Relaxed structures: C2/m Al2O3(100) on P-42m AgIn5Se8(001)

4 cells of Al2O3(100) on 2 of AgIn5Se8(001), with [010] along [010]; the film is strained by +3.6% and +0.1% in the plane and −2.0% along its normal. The learned potential PET-MAD placed the film on the substrate, for up to three pairs of terminations. DFT then relaxed up to 6 Å on each side of the interface, with the rest of the substrate held and the rest of the film rigid, and the same atoms of each slab alone.

The interface (4 Ag, 64 Al, 20 In, 96 O and 32 Se atoms), relaxed in r2SCAN+rVV10:
216
Lattice="0 5.8092 0 -11.6184 0 0 0 0 57.6" pbc="T T F"
Ag -0.003 0.003 6.624
Se -7.252 1.457 6.762
Se -1.731 1.735 6.821
Se -9.887 4.085 6.82
Se -4.375 4.37 6.756
In -8.605 0.021 8.319
In -5.807 2.91 8.263
In -3.013 5.795 8.316
In -11.617 2.909 8.366
Se -10.284 1.287 9.995
Se -4.516 1.35 10.016
Se -7.105 4.465 10.018
Se -1.339 4.527 9.994
In -8.714 2.905 11.328
In -2.905 2.905 11.328
Se -7.115 1.306 12.635
Se -1.306 1.306 12.635
Se -10.313 4.504 12.635
Se -4.504 4.504 12.635
In -8.714 0 14.316
In -2.905 0 14.316
In -5.809 2.905 14.316
In 0 2.905 14.316
Se -10.017 1.601 15.831
Se -4.208 1.601 15.831
Se -7.41 4.208 15.831
Se -1.601 4.208 15.831
Ag -5.809 0 17.194
Ag 0 0 17.194
Se -7.41 1.601 18.558
Se -1.601 1.601 18.558
Se -10.017 4.208 18.558
Se -4.208 4.208 18.558
In -8.714 0 20.073
In -2.905 0 20.073
In -5.809 2.905 20.073
In 0 2.905 20.073
Se -10.313 1.306 21.754
Se -4.504 1.306 21.754
Se -7.115 4.504 21.754
Se -1.306 4.504 21.754
In -8.714 2.905 23.061
In -2.905 2.905 23.061
Se -7.125 1.283 24.366
Se -1.283 1.353 24.366
Se -10.322 4.474 24.36
Se -4.474 4.538 24.377
In -8.774 0.004 26.039
In -5.821 2.92 25.989
In -2.797 5.782 26.05
In -0.014 2.929 26.119
Se -4.063 1.751 27.486
Se -7.527 4.086 27.533
Se -10.149 1.462 27.569
Se -1.42 4.396 27.633
Ag -5.823 0.035 27.933
O -11.333 0.048 30.442
O -8.827 0.048 30.429
O -5.543 0.053 30.403
O -3.036 0.055 30.441
O -11.339 2.969 30.412
O -5.526 2.97 30.41
O -8.833 2.968 30.455
O -3.024 2.967 30.47
Al -10.092 1.509 30.619
Al -4.261 1.525 30.655
Al -10.094 4.413 30.67
Al -4.259 4.402 30.688
Al -7.196 0.055 31.202
Al -1.362 0.055 31.182
Al -7.178 2.965 31.186
Al -1.358 2.965 31.188
O -7.154 1.511 32.189
O -1.358 1.508 32.186
O -7.153 4.413 32.196
O -1.358 4.416 32.192
O -10.11 1.51 32.456
O -4.313 1.508 32.471
O -10.111 4.414 32.479
O -4.313 4.419 32.487
Al -10.078 0.064 33.433
Al -10.074 2.956 33.433
Al -4.268 2.959 33.446
Al -4.268 0.064 33.452
Al -7.259 1.511 34.059
Al -1.446 1.511 34.055
Al -7.262 4.415 34.061
Al -1.448 4.416 34.057
O -8.46 0.06 34.151
O -5.89 0.059 34.244
O -2.65 0.06 34.158
O -0.079 0.059 34.239
O -8.459 2.961 34.155
O -5.888 2.96 34.243
O -2.651 2.962 34.154
O -0.077 2.959 34.238
O -7.097 1.513 35.982
O -1.287 1.513 35.982
O -7.097 4.418 35.982
O -1.287 4.418 35.982
Al -11.521 0.052 36.147
Al -5.712 0.052 36.147
O -10.308 1.504 36.087
O -4.499 1.504 36.087
Al -11.521 2.957 36.147
Al -5.712 2.957 36.147
O -10.308 4.408 36.087
O -4.499 4.408 36.087
Al -8.696 1.502 36.839
Al -2.887 1.502 36.839
Al -8.696 4.407 36.839
Al -2.887 4.407 36.839
O -8.638 0.05 37.818
O -2.829 0.05 37.818
O -8.638 2.955 37.818
O -2.829 2.955 37.818
O -5.824 0.06 37.991
O -0.015 0.06 37.991
O -5.824 2.964 37.991
O -0.015 2.964 37.991
Al -11.578 1.513 38.97
Al -5.769 1.513 38.97
Al -11.578 4.417 38.97
Al -5.769 4.417 38.97
Al -8.752 0.057 39.662
Al -2.943 0.057 39.662
O -9.965 1.51 39.721
O -4.156 1.51 39.721
Al -8.752 2.961 39.662
Al -2.943 2.961 39.662
O -9.965 4.414 39.721
O -4.156 4.414 39.721
O -7.367 1.505 39.827
O -1.558 1.505 39.827
O -7.367 4.409 39.827
O -1.558 4.409 39.827
O -8.572 0.061 41.568
O -2.763 0.061 41.568
O -8.572 2.966 41.568
O -2.763 2.966 41.568
O -5.974 0.051 41.673
O -0.165 0.051 41.673
Al -7.188 1.504 41.733
Al -1.379 1.504 41.733
O -5.974 2.956 41.673
O -0.165 2.956 41.673
Al -7.188 4.409 41.733
Al -1.379 4.409 41.733
Al -10.172 0.05 42.425
Al -4.362 0.05 42.425
Al -10.172 2.954 42.425
Al -4.362 2.954 42.425
O -10.114 1.503 43.403
O -4.305 1.503 43.403
O -10.114 4.407 43.403
O -4.305 4.407 43.403
O -7.3 1.512 43.577
O -1.491 1.512 43.577
O -7.3 4.417 43.577
O -1.491 4.417 43.577
Al -7.245 0.06 44.556
Al -1.436 0.06 44.556
Al -7.245 2.965 44.556
Al -1.436 2.965 44.556
Al -10.228 1.509 45.248
Al -4.419 1.509 45.248
Al -10.228 4.413 45.248
Al -4.419 4.413 45.248
O -11.441 0.057 45.306
O -5.632 0.057 45.306
O -11.441 2.962 45.306
O -5.632 2.962 45.306
O -8.843 0.052 45.413
O -3.034 0.052 45.413
O -8.843 2.957 45.413
O -3.034 2.957 45.413
O -10.056 1.508 47.148
O -4.247 1.508 47.148
O -10.056 4.412 47.148
O -4.247 4.412 47.148
O -7.482 1.505 47.23
O -1.673 1.505 47.23
O -7.482 4.41 47.23
O -1.673 4.41 47.23
Al -8.683 0.053 47.341
Al -2.874 0.053 47.341
Al -8.683 2.958 47.341
Al -2.874 2.958 47.341
Al -5.867 1.506 47.948
Al -0.058 1.506 47.948
Al -5.867 4.41 47.948
Al -0.058 4.41 47.948
O -5.829 0.053 48.912
O -0.02 0.053 48.912
O -5.829 2.958 48.912
O -0.02 2.958 48.912
O -8.778 0.052 49.21
O -2.968 0.052 49.21
O -8.778 2.956 49.21
O -2.968 2.956 49.21
Al -8.763 1.504 50.218
Al -2.954 1.504 50.218
Al -8.763 4.409 50.218
Al -2.954 4.409 50.218
Al -5.85 0.053 50.724
Al -0.041 0.053 50.724
Al -5.85 2.958 50.724
Al -0.041 2.958 50.724
O -10.417 1.505 50.984
O -7.101 1.504 50.965
O -4.607 1.505 50.984
O -1.292 1.504 50.965
O -10.417 4.41 50.984
O -7.101 4.409 50.965
O -4.607 4.41 50.984
O -1.292 4.409 50.965

The strained slab of C2/m Al2O3(100) alone (64 Al and 96 O atoms), relaxed in r2SCAN+rVV10:
160
Lattice="0 5.8092 0 -11.6184 0 0 0 0 33.6" pbc="T T F"
O -11.336 0.059 6.519
O -8.839 0.059 6.539
O -5.528 0.059 6.519
O -3.029 0.059 6.539
O -11.337 2.964 6.519
O -8.838 2.964 6.539
O -5.527 2.964 6.518
O -3.03 2.964 6.539
Al -10.092 1.512 6.775
Al -4.283 1.511 6.774
Al -10.092 4.416 6.774
Al -4.283 4.416 6.774
Al -7.179 0.059 7.283
Al -1.369 0.059 7.283
Al -7.178 2.964 7.283
Al -1.37 2.964 7.283
O -7.164 1.511 8.291
O -1.355 1.511 8.291
O -7.164 4.416 8.291
O -1.355 4.416 8.291
O -10.114 1.512 8.586
O -4.305 1.512 8.585
O -10.114 4.416 8.586
O -4.305 4.416 8.585
Al -10.076 0.06 9.552
Al -4.267 0.06 9.552
Al -10.076 2.964 9.552
Al -4.267 2.964 9.552
Al -7.258 1.512 10.159
Al -1.449 1.512 10.159
Al -7.258 4.416 10.159
Al -1.449 4.416 10.159
O -8.458 0.06 10.262
O -5.889 0.058 10.346
O -2.649 0.06 10.262
O -0.08 0.058 10.346
O -8.458 2.964 10.262
O -5.889 2.963 10.346
O -2.649 2.964 10.262
O -0.08 2.962 10.346
O -7.098 1.514 12.086
O -1.288 1.514 12.086
O -7.098 4.419 12.086
O -1.288 4.419 12.086
O -10.309 1.505 12.191
O -4.5 1.505 12.191
O -10.309 4.409 12.191
O -4.5 4.409 12.191
Al -11.522 0.053 12.251
Al -5.713 0.053 12.251
Al -11.522 2.958 12.251
Al -5.713 2.958 12.251
Al -8.697 1.503 12.943
Al -2.888 1.503 12.943
Al -8.697 4.408 12.943
Al -2.888 4.408 12.943
O -8.639 0.051 13.921
O -2.83 0.051 13.921
O -8.639 2.956 13.921
O -2.83 2.956 13.921
O -5.825 0.061 14.095
O -0.016 0.061 14.095
O -5.825 2.965 14.095
O -0.016 2.965 14.095
Al -11.579 1.514 15.074
Al -5.77 1.514 15.074
Al -11.579 4.418 15.074
Al -5.77 4.418 15.074
Al -8.753 0.058 15.766
Al -2.944 0.058 15.766
O -9.966 1.511 15.825
O -4.157 1.511 15.825
Al -8.753 2.962 15.766
Al -2.944 2.962 15.766
O -9.966 4.415 15.825
O -4.157 4.415 15.825
O -7.368 1.506 15.931
O -1.559 1.506 15.931
O -7.368 4.41 15.931
O -1.559 4.41 15.931
O -8.573 0.062 17.672
O -2.764 0.062 17.672
O -8.573 2.966 17.672
O -2.764 2.966 17.672
O -5.975 0.052 17.776
O -0.166 0.052 17.776
Al -7.189 1.505 17.837
Al -1.38 1.505 17.837
O -5.975 2.957 17.776
O -0.166 2.957 17.776
Al -7.189 4.41 17.837
Al -1.38 4.41 17.837
Al -10.173 0.051 18.529
Al -4.364 0.051 18.529
Al -10.173 2.956 18.529
Al -4.364 2.956 18.529
O -10.115 1.504 19.507
O -4.306 1.504 19.507
O -10.115 4.408 19.507
O -4.306 4.408 19.507
O -7.301 1.513 19.681
O -1.492 1.513 19.681
O -7.301 4.418 19.681
O -1.492 4.418 19.681
Al -7.246 0.061 20.66
Al -1.437 0.061 20.66
Al -7.246 2.966 20.66
Al -1.437 2.966 20.66
O -11.442 0.058 21.41
O -5.633 0.058 21.41
Al -10.229 1.51 21.352
Al -4.42 1.51 21.352
O -11.442 2.963 21.41
O -5.633 2.963 21.41
Al -10.229 4.414 21.352
Al -4.42 4.414 21.352
O -8.844 0.053 21.517
O -3.035 0.053 21.517
O -8.844 2.958 21.517
O -3.035 2.958 21.517
O -10.057 1.509 23.251
O -7.483 1.506 23.334
O -4.248 1.509 23.251
O -1.674 1.506 23.334
O -10.057 4.413 23.251
O -7.483 4.411 23.334
O -4.248 4.413 23.251
O -1.674 4.411 23.334
Al -8.684 0.054 23.445
Al -2.875 0.054 23.445
Al -8.684 2.959 23.445
Al -2.875 2.959 23.445
Al -5.868 1.507 24.051
Al -0.059 1.507 24.051
Al -5.868 4.411 24.051
Al -0.059 4.411 24.051
O -5.83 0.054 25.016
O -0.021 0.054 25.016
O -5.83 2.959 25.016
O -0.021 2.959 25.016
O -8.779 0.053 25.314
O -2.969 0.053 25.314
O -8.779 2.957 25.314
O -2.969 2.957 25.314
Al -8.764 1.505 26.321
Al -2.955 1.505 26.321
Al -8.764 4.41 26.321
Al -2.955 4.41 26.321
Al -5.851 0.054 26.828
Al -0.042 0.054 26.828
Al -5.851 2.959 26.828
Al -0.042 2.959 26.828
O -10.418 1.506 27.088
O -7.102 1.505 27.069
O -4.608 1.506 27.088
O -1.293 1.505 27.069
O -10.418 4.411 27.088
O -7.102 4.41 27.069
O -4.608 4.411 27.088
O -1.293 4.41 27.069
